Relaxed structures from a DFT study of the intrinsic stacking fault on (111) in a random fcc Ir0.75Pt0.25 alloy

They can include metastable forms and reference structures, such as a clean host or a free molecule. Learned potentials proposed many of the starting structures, and made any amorphous part.

The alloy (54 Ir and 18 Pt atoms), relaxed in r2SCAN:
72
Lattice="8.2069 -4.7383 0 0 9.4765 0 1.3678 0.7897 13.4265" pbc="T T T"
Ir 5.462 -1.543 1.137
Ir 8.245 -1.54 1.134
Ir 1.379 0.805 1.081
Ir 4.112 0.772 1.125
Ir 6.859 0.753 1.127
Pt 5.462 3.137 1.146
Ir 2.708 3.156 1.096
Ir 8.25 3.154 1.135
Pt 4.094 5.542 1.127
Pt 6.853 5.52 1.134
Ir 1.347 5.553 1.116
Ir 2.735 7.902 1.135
Ir 4.123 -0.811 3.334
Ir 6.845 -0.791 3.317
Ir 8.187 1.545 3.349
Pt 2.764 1.597 3.345
Ir 5.513 1.568 3.323
Ir 1.37 3.981 3.323
Ir 4.117 3.981 3.35
Ir 2.729 6.328 3.35
Pt 8.205 -3.148 3.357
Ir 6.809 3.923 3.383
Ir 5.441 6.329 3.389
Pt 1.36 8.675 3.352
Ir 6.847 -2.399 5.554
Ir 2.702 -0.043 5.593
Pt 5.486 -0.015 5.552
Ir 8.198 0.003 5.568
Ir 1.361 2.35 5.608
Pt 4.118 2.383 5.592
Ir 6.867 2.396 5.576
Pt 2.72 4.741 5.575
Ir 8.199 4.736 5.63
Ir 5.505 4.767 5.608
Ir 1.349 7.11 5.604
Ir 4.073 7.092 5.571
Pt 5.453 -1.604 7.793
Pt 8.217 -1.572 7.797
Ir 1.365 0.778 7.809
Pt 4.088 0.787 7.816
Ir 6.866 0.836 7.76
Ir 2.741 3.167 7.847
Ir 5.498 3.197 7.81
Ir 8.204 3.171 7.806
Ir 1.382 5.539 7.805
Ir 4.101 5.514 7.834
Ir 6.845 5.504 7.816
Ir 2.696 7.867 7.805
Ir 2.682 1.594 10.044
Pt 5.458 1.594 10.038
Pt 8.233 1.569 10.034
Ir 1.401 3.937 10.042
Ir 6.826 3.975 10.027
Ir 2.756 6.325 10.049
Ir 1.391 8.715 10.029
Ir 8.209 -3.197 10.051
Ir 4.064 -0.819 10.057
Pt 6.813 -0.805 10.055
Ir 4.085 3.955 10.05
Ir 5.46 6.286 10.066
Ir 5.452 -1.595 12.321
Pt 8.218 -1.57 12.319
Ir 1.374 0.79 12.297
Pt 4.105 0.78 12.308
Ir 2.749 3.169 12.314
Ir 5.459 3.182 12.316
Pt 8.207 3.171 12.316
Ir 1.387 5.523 12.328
Ir 4.102 5.52 12.307
Ir 6.821 5.536 12.256
Ir 2.743 7.875 12.312
Ir 6.842 0.799 12.374

The alloy (54 Ir and 18 Pt atoms), relaxed in r2SCAN:
72
Lattice="8.2071 -4.7384 0 0 9.4768 0 -1.3679 0.7897 13.4283" pbc="T T T"
Pt 1.393 -0.776 1.125
Ir 4.115 -0.798 1.135
Ir -0.015 1.605 1.109
Ir 2.719 1.603 1.139
Pt 5.458 1.584 1.123
Pt 0.01 6.318 1.137
Ir 2.772 6.297 1.115
Ir 5.471 -3.154 1.15
Ir 6.83 -0.83 1.164
Ir 1.373 3.933 1.186
Ir 4.092 3.96 1.182
Ir 6.83 3.97 1.154
Ir 2.735 4.688 3.341
Ir 5.477 4.711 3.346
Pt 4.102 -2.36 3.371
Ir 6.841 -2.355 3.391
Pt -0.008 0.014 3.39
Ir 5.477 0.004 3.363
Ir 2.77 0.055 3.382
Ir 1.38 2.376 3.376
Ir 4.106 2.375 3.413
Ir 6.816 2.372 3.405
Ir -0.017 4.693 3.356
Pt 1.367 7.095 3.406
Ir 6.852 -3.943 5.618
Ir 5.493 -1.577 5.596
Ir 2.74 -1.524 5.586
Ir 1.379 0.801 5.598
Ir 4.079 0.806 5.579
Pt 6.822 0.784 5.608
Ir 0.005 3.114 5.595
Ir 2.735 3.133 5.607
Ir 5.47 3.171 5.606
Pt 1.36 5.507 5.609
Pt 4.124 5.526 5.601
Ir -0.022 7.913 5.628
Ir 5.52 -3.178 7.824
Pt 4.135 -0.763 7.815
Ir 6.864 -0.786 7.839
Ir 0.003 1.605 7.81
Ir 2.729 1.607 7.843
Ir 6.792 3.946 7.82
Pt 1.36 8.689 7.834
Ir 5.467 1.614 7.854
Ir 1.35 3.915 7.853
Ir 4.101 3.919 7.858
Ir -0.036 6.326 7.874
Pt 2.728 6.298 7.853
Ir 0.01 4.741 10.026
Ir 5.454 4.703 10.04
Pt 6.834 -2.346 10.069
Pt -0.003 0.007 10.06
Ir 2.742 0.023 10.095
Ir 5.463 0.041 10.055
Ir 1.398 2.388 10.061
Ir 4.112 2.37 10.068
Ir 6.843 2.371 10.056
Ir 2.721 4.696 10.051
Ir 1.342 7.087 10.087
Pt 4.087 7.111 10.075
Ir 6.856 -3.954 12.321
Ir 5.468 -1.582 12.343
Ir 2.731 -1.544 12.328
Ir 1.385 0.799 12.303
Ir 4.077 0.779 12.278
Pt 6.817 0.769 12.287
Ir 0.005 3.116 12.318
Ir 2.735 3.13 12.275
Ir 5.481 3.166 12.26
Pt 1.369 5.524 12.303
Pt 4.13 5.511 12.321
Ir 0.014 7.912 12.273

The alloy (54 Ir and 18 Pt atoms), relaxed in r2SCAN:
72
Lattice="8.2071 -4.7384 0 0 9.4768 0 0 -1.5795 13.4251" pbc="T T T"
Ir 6.849 -3.944 1.106
Pt 2.753 -1.575 1.104
Ir 5.489 -1.591 1.111
Ir 1.356 0.796 1.132
Ir 4.091 0.809 1.1
Pt 6.817 0.797 1.121
Ir 0.002 3.118 1.131
Ir 2.743 3.139 1.096
Ir 5.444 3.181 1.108
Ir 8.166 3.199 1.091
Pt 1.353 5.525 1.092
Ir 4.135 5.541 1.106
Ir 4.12 2.315 3.328
Ir 1.365 2.354 3.339
Ir 4.127 -2.35 3.384
Ir 6.843 -2.356 3.353
Ir 0.012 0.017 3.389
Ir 2.745 0.025 3.406
Ir 5.466 -0.012 3.408
Ir 8.185 -0.032 3.405
Ir 6.842 2.355 3.374
Pt 2.741 4.726 3.368
Pt 5.482 4.736 3.371
Pt 1.349 7.122 3.395
Ir 6.869 -3.953 5.61
Ir 2.754 -1.571 5.612
Ir 5.444 -1.57 5.592
Pt 8.186 -1.587 5.62
Ir 1.38 0.75 5.607
Ir 4.103 0.77 5.616
Ir 6.836 0.795 5.603
Pt 2.726 3.145 5.617
Pt 5.494 3.151 5.621
Ir 1.349 5.539 5.635
Ir 4.109 5.578 5.601
Ir 0.019 7.904 5.631
Pt 5.515 -3.131 7.822
Ir 1.369 -0.774 7.804
Ir 4.099 -0.767 7.832
Ir 0.036 1.585 7.825
Ir 8.157 1.576 7.813
Pt 4.1 3.929 7.842
Ir 6.886 3.928 7.83
Pt 2.729 6.32 7.839
Ir 6.838 -0.754 7.851
Ir 2.719 1.538 7.861
Ir 5.465 1.546 7.858
Ir 1.336 3.955 7.866
Ir 1.383 2.372 10.032
Pt 8.204 -4.715 10.08
Ir 4.106 -2.346 10.109
Ir 6.83 -2.331 10.071
Ir 2.772 0.019 10.078
Ir 5.48 -0.005 10.067
Ir 4.097 2.325 10.061
Ir 6.827 2.328 10.055
Ir 0.005 4.737 10.061
Ir 2.707 4.717 10.1
Pt 5.456 4.743 10.082
Pt 1.364 7.114 10.071
Ir 6.835 -3.927 12.341
Ir 2.733 -1.552 12.297
Ir 5.421 -1.594 12.286
Pt 8.189 -1.596 12.261
Ir 1.374 0.766 12.32
Ir 4.121 0.751 12.302
Ir 6.849 0.796 12.28
Pt 5.499 3.149 12.3
Pt 2.754 3.151 12.285
Ir 1.344 5.563 12.279
Ir 4.089 5.561 12.299
Ir 0.022 7.899 12.334

The alloy (54 Ir and 18 Pt atoms), relaxed in r2SCAN:
72
Lattice="8.2071 -4.7384 0 0 9.4768 0 1.3679 0.7897 13.4269" pbc="T T T"
Ir 5.483 -1.586 1.084
Ir 8.201 -1.636 1.123
Ir 1.373 0.811 1.097
Ir 4.086 0.808 1.112
Pt 6.809 0.783 1.105
Ir 2.747 3.142 1.118
Ir 5.46 3.162 1.123
Ir 8.175 3.169 1.084
Pt 1.354 5.52 1.113
Ir 4.15 5.503 1.105
Ir 6.881 5.512 1.122
Pt 2.754 7.908 1.081
Ir 8.217 -3.136 3.317
Ir 2.746 1.585 3.334
Ir 1.363 3.925 3.34
Ir 4.094 3.903 3.334
Ir 6.817 3.927 3.334
Pt 2.737 6.305 3.348
Pt 5.481 6.331 3.319
Ir 4.125 -0.759 3.36
Ir 6.86 -0.774 3.372
Ir 5.464 1.59 3.354
Ir 8.17 1.578 3.365
Pt 1.347 8.69 3.35
Ir 8.204 -1.583 5.579
Ir 5.467 -1.527 5.574
Ir 1.404 0.797 5.627
Ir 4.099 0.799 5.593
Ir 6.8 0.796 5.592
Ir 2.737 3.137 5.605
Ir 5.47 3.143 5.612
Ir 8.21 3.154 5.63
Pt 1.326 5.524 5.63
Pt 4.098 5.525 5.631
Pt 6.888 5.525 5.61
Ir 2.752 7.931 5.631
Ir 8.25 -3.173 7.843
Pt 6.88 -0.766 7.831
Ir 2.737 1.6 7.812
Ir 5.465 1.608 7.844
Ir 1.398 3.952 7.848
Ir 1.321 8.69 7.811
Pt 4.099 -0.786 7.857
Ir 8.2 1.618 7.87
Ir 4.081 3.912 7.868
Ir 6.831 3.917 7.86
Ir 2.706 6.319 7.876
Pt 5.471 6.299 7.857
Ir 2.756 4.743 10.044
Ir 5.465 4.689 10.049
Ir 1.374 7.109 10.045
Pt 6.823 -2.362 10.088
Pt 2.721 0.009 10.079
Ir 5.476 0.026 10.094
Ir 8.207 0.045 10.066
Pt 1.363 2.394 10.078
Ir 4.134 2.381 10.075
Ir 6.85 2.361 10.076
Ir 8.185 4.694 10.053
Ir 4.075 7.09 10.094
Ir 8.203 -1.568 12.348
Ir 5.462 -1.549 12.308
Ir 1.395 0.795 12.348
Ir 4.107 0.819 12.307
Ir 6.785 0.772 12.295
Ir 2.749 3.136 12.327
Ir 5.489 3.128 12.308
Ir 8.22 3.164 12.291
Pt 1.347 5.508 12.278
Pt 4.127 5.524 12.301
Pt 6.877 5.516 12.318
Ir 2.72 7.921 12.288

The alloy (54 Ir and 18 Pt atoms), relaxed in r2SCAN:
72
Lattice="8.2071 -4.7384 0 0 9.4768 0 -1.3679 0.7897 13.4263" pbc="T T T"
Ir 6.873 -3.956 1.127
Pt 2.758 -1.568 1.091
Ir 5.483 -1.583 1.1
Ir 1.368 0.816 1.109
Ir 4.083 0.811 1.117
Pt 6.807 0.794 1.12
Ir -0.013 3.104 1.141
Ir 2.741 3.141 1.126
Ir 5.455 3.169 1.139
Pt 1.354 5.524 1.122
Ir 4.144 5.511 1.121
Ir -0.035 7.915 1.096
Pt 5.482 -3.151 3.324
Pt 1.356 -0.777 3.328
Ir 6.842 -0.779 3.342
Ir 2.741 1.596 3.345
Ir 1.352 3.906 3.314
Ir 4.093 3.893 3.306
Ir 6.832 3.929 3.331
Ir 4.141 -0.745 3.358
Ir -0.001 1.6 3.353
Ir 5.464 1.595 3.368
Ir -0.037 6.329 3.363
Pt 2.737 6.303 3.358
Ir 6.841 -2.359 5.594
Ir 4.097 -2.324 5.585
Ir 0.015 0.008 5.573
Ir 2.731 0 5.555
Ir 5.451 0.004 5.553
Ir 1.367 2.33 5.574
Ir 4.104 2.327 5.58
Ir 6.844 2.374 5.58
Pt 0 4.742 5.585
Pt 2.743 4.714 5.58
Pt 5.479 4.744 5.586
Ir 1.354 7.134 5.568
Ir 5.501 -3.173 7.83
Pt 1.362 -0.783 7.85
Pt 4.137 -0.766 7.844
Ir 6.852 -0.792 7.846
Ir -0.011 1.607 7.796
Ir 2.729 1.615 7.834
Ir 5.484 1.609 7.826
Pt 2.727 6.293 7.831
Ir 1.35 3.916 7.899
Ir 4.111 3.922 7.889
Ir 6.819 3.941 7.852
Ir -0.029 6.315 7.85
Ir 0.018 4.74 10.04
Pt 6.832 -2.351 10.094
Pt -0.006 0.014 10.092
Ir 2.744 0.031 10.106
Ir 5.472 0.043 10.076
Ir 1.404 2.378 10.087
Ir 4.121 2.358 10.088
Ir 6.851 2.367 10.051
Ir 2.736 4.691 10.059
Ir 5.459 4.695 10.058
Ir 1.346 7.094 10.104
Pt 4.083 7.111 10.106
Ir 6.856 -3.947 12.346
Ir 5.475 -1.563 12.347
Ir 2.727 -1.544 12.304
Ir 1.37 0.812 12.297
Ir 4.06 0.769 12.29
Pt 6.828 0.775 12.276
Ir 0.016 3.134 12.325
Ir 2.747 3.125 12.307
Ir 5.485 3.163 12.293
Pt 1.395 5.523 12.295
Pt 4.136 5.512 12.317
Ir -0.02 7.922 12.283

The alloy (54 Ir and 18 Pt atoms), relaxed in r2SCAN:
72
Lattice="8.2071 -4.7384 0 0 9.4768 0 0 -1.5795 13.427" pbc="T T T"
Ir 6.871 -3.951 1.122
Pt 2.755 -1.568 1.09
Ir 5.488 -1.585 1.093
Ir 1.366 0.81 1.102
Ir 4.085 0.807 1.118
Pt 6.808 0.793 1.123
Ir 0.001 3.105 1.134
Ir 2.744 3.141 1.131
Ir 5.452 3.165 1.131
Ir 8.166 3.176 1.097
Pt 1.361 5.524 1.126
Ir 4.148 5.512 1.103
Pt 5.478 -3.152 3.331
Ir 1.348 3.904 3.329
Ir 4.094 3.896 3.324
Ir 6.844 3.924 3.337
Pt 1.362 -0.779 3.35
Ir 6.841 -0.787 3.356
Ir 4.138 -0.744 3.36
Ir 0.001 1.595 3.358
Ir 2.745 1.596 3.354
Ir 5.467 1.595 3.373
Ir 8.175 1.584 3.377
Pt 2.732 6.303 3.369
Ir 6.853 -2.371 5.571
Ir 4.099 -2.316 5.55
Ir 0.024 0.008 5.593
Ir 2.751 0.017 5.577
Ir 5.438 0.015 5.559
Pt 8.185 -0.011 5.578
Ir 1.37 2.331 5.569
Ir 4.109 2.342 5.581
Ir 6.841 2.371 5.572
Pt 2.727 4.72 5.577
Pt 5.489 4.737 5.569
Ir 1.347 7.126 5.6
Ir 6.879 -3.948 7.785
Pt 2.713 -1.558 7.809
Pt 5.501 -1.575 7.806
Ir 1.36 0.812 7.796
Ir 4.102 0.818 7.808
Ir 6.858 0.819 7.831
Ir 2.736 3.143 7.821
Ir 5.481 3.134 7.816
Ir 0.031 3.156 7.833
Ir 8.156 3.161 7.773
Ir 1.337 5.518 7.822
Pt 4.094 5.53 7.825
Ir 1.376 2.374 10.043
Ir 4.092 2.35 10.026
Ir 4.112 -2.353 10.13
Ir 6.833 -2.34 10.074
Pt 0.007 0.01 10.088
Ir 2.777 0.023 10.111
Ir 5.473 0.005 10.109
Ir 8.198 -0.019 10.05
Ir 6.821 2.328 10.07
Ir 2.714 4.714 10.072
Pt 5.458 4.744 10.08
Pt 1.371 7.089 10.086
Ir 2.736 -1.551 12.309
Ir 5.426 -1.594 12.302
Pt 8.189 -1.598 12.296
Ir 1.386 0.766 12.336
Ir 4.112 0.766 12.323
Ir 6.85 0.798 12.298
Pt 5.509 3.149 12.325
Pt 2.758 3.155 12.304
Ir 1.346 5.547 12.297
Ir 4.094 5.56 12.31
Ir 6.847 -3.937 12.354
Ir 0.022 7.897 12.357

The alloy (54 Ir and 18 Pt atoms), relaxed in r2SCAN:
72
Lattice="8.2071 -4.7384 0 0 9.4768 0 1.3679 0.7897 13.4261" pbc="T T T"
Ir 5.488 -1.58 1.095
Ir 8.209 -1.626 1.143
Ir 1.368 0.815 1.108
Ir 4.086 0.81 1.121
Pt 6.813 0.798 1.141
Ir 2.739 3.138 1.14
Ir 5.452 3.159 1.138
Ir 8.172 3.179 1.099
Ir 4.145 5.512 1.121
Ir 6.869 5.529 1.129
Pt 2.756 7.911 1.102
Pt 1.362 5.529 1.154
Ir 6.844 -0.783 3.334
Ir 2.743 1.588 3.342
Ir 1.356 3.903 3.336
Ir 4.099 3.896 3.314
Ir 6.835 3.927 3.324
Pt 5.48 6.331 3.331
Ir 8.209 -3.143 3.356
Ir 4.138 -0.743 3.353
Ir 5.463 1.593 3.386
Ir 8.176 1.585 3.379
Pt 2.742 6.303 3.377
Pt 1.356 8.697 3.352
Ir 6.859 -2.372 5.577
Ir 2.75 0.014 5.59
Ir 5.441 0.018 5.565
Pt 8.183 -0.005 5.599
Ir 1.37 2.333 5.575
Ir 4.109 2.347 5.591
Ir 6.842 2.376 5.582
Pt 2.72 4.721 5.596
Pt 5.493 4.734 5.585
Ir 8.233 4.744 5.601
Ir 1.346 7.119 5.609
Ir 4.106 7.157 5.56
Pt 5.508 -1.56 7.779
Ir 8.237 -1.577 7.809
Ir 1.375 0.807 7.772
Ir 4.099 0.814 7.817
Ir 6.83 0.817 7.83
Ir 2.719 3.12 7.821
Ir 5.468 3.127 7.832
Ir 8.159 3.156 7.789
Pt 4.098 5.504 7.818
Ir 6.888 5.502 7.793
Pt 2.726 7.897 7.798
Ir 1.329 5.532 7.859
Pt 8.21 -3.139 10.024
Ir 2.77 1.595 10.034
Ir 5.469 1.573 10.027
Ir 8.194 1.566 10.036
Ir 6.806 3.914 10.03
Ir 1.386 3.954 10.037
Pt 5.456 6.325 10.038
Ir 4.107 -0.779 10.075
Ir 6.84 -0.751 10.067
Ir 4.089 3.919 10.073
Ir 2.716 6.302 10.05
Pt 1.352 8.677 10.051
Ir 8.206 -1.569 12.325
Ir 5.487 -1.538 12.304
Ir 4.103 0.796 12.272
Ir 6.805 0.787 12.305
Ir 2.733 3.13 12.317
Ir 5.475 3.136 12.313
Ir 8.206 3.162 12.326
Pt 1.349 5.526 12.299
Pt 4.114 5.529 12.327
Pt 6.881 5.519 12.324
Ir 2.743 7.927 12.287
Ir 1.413 0.797 12.355
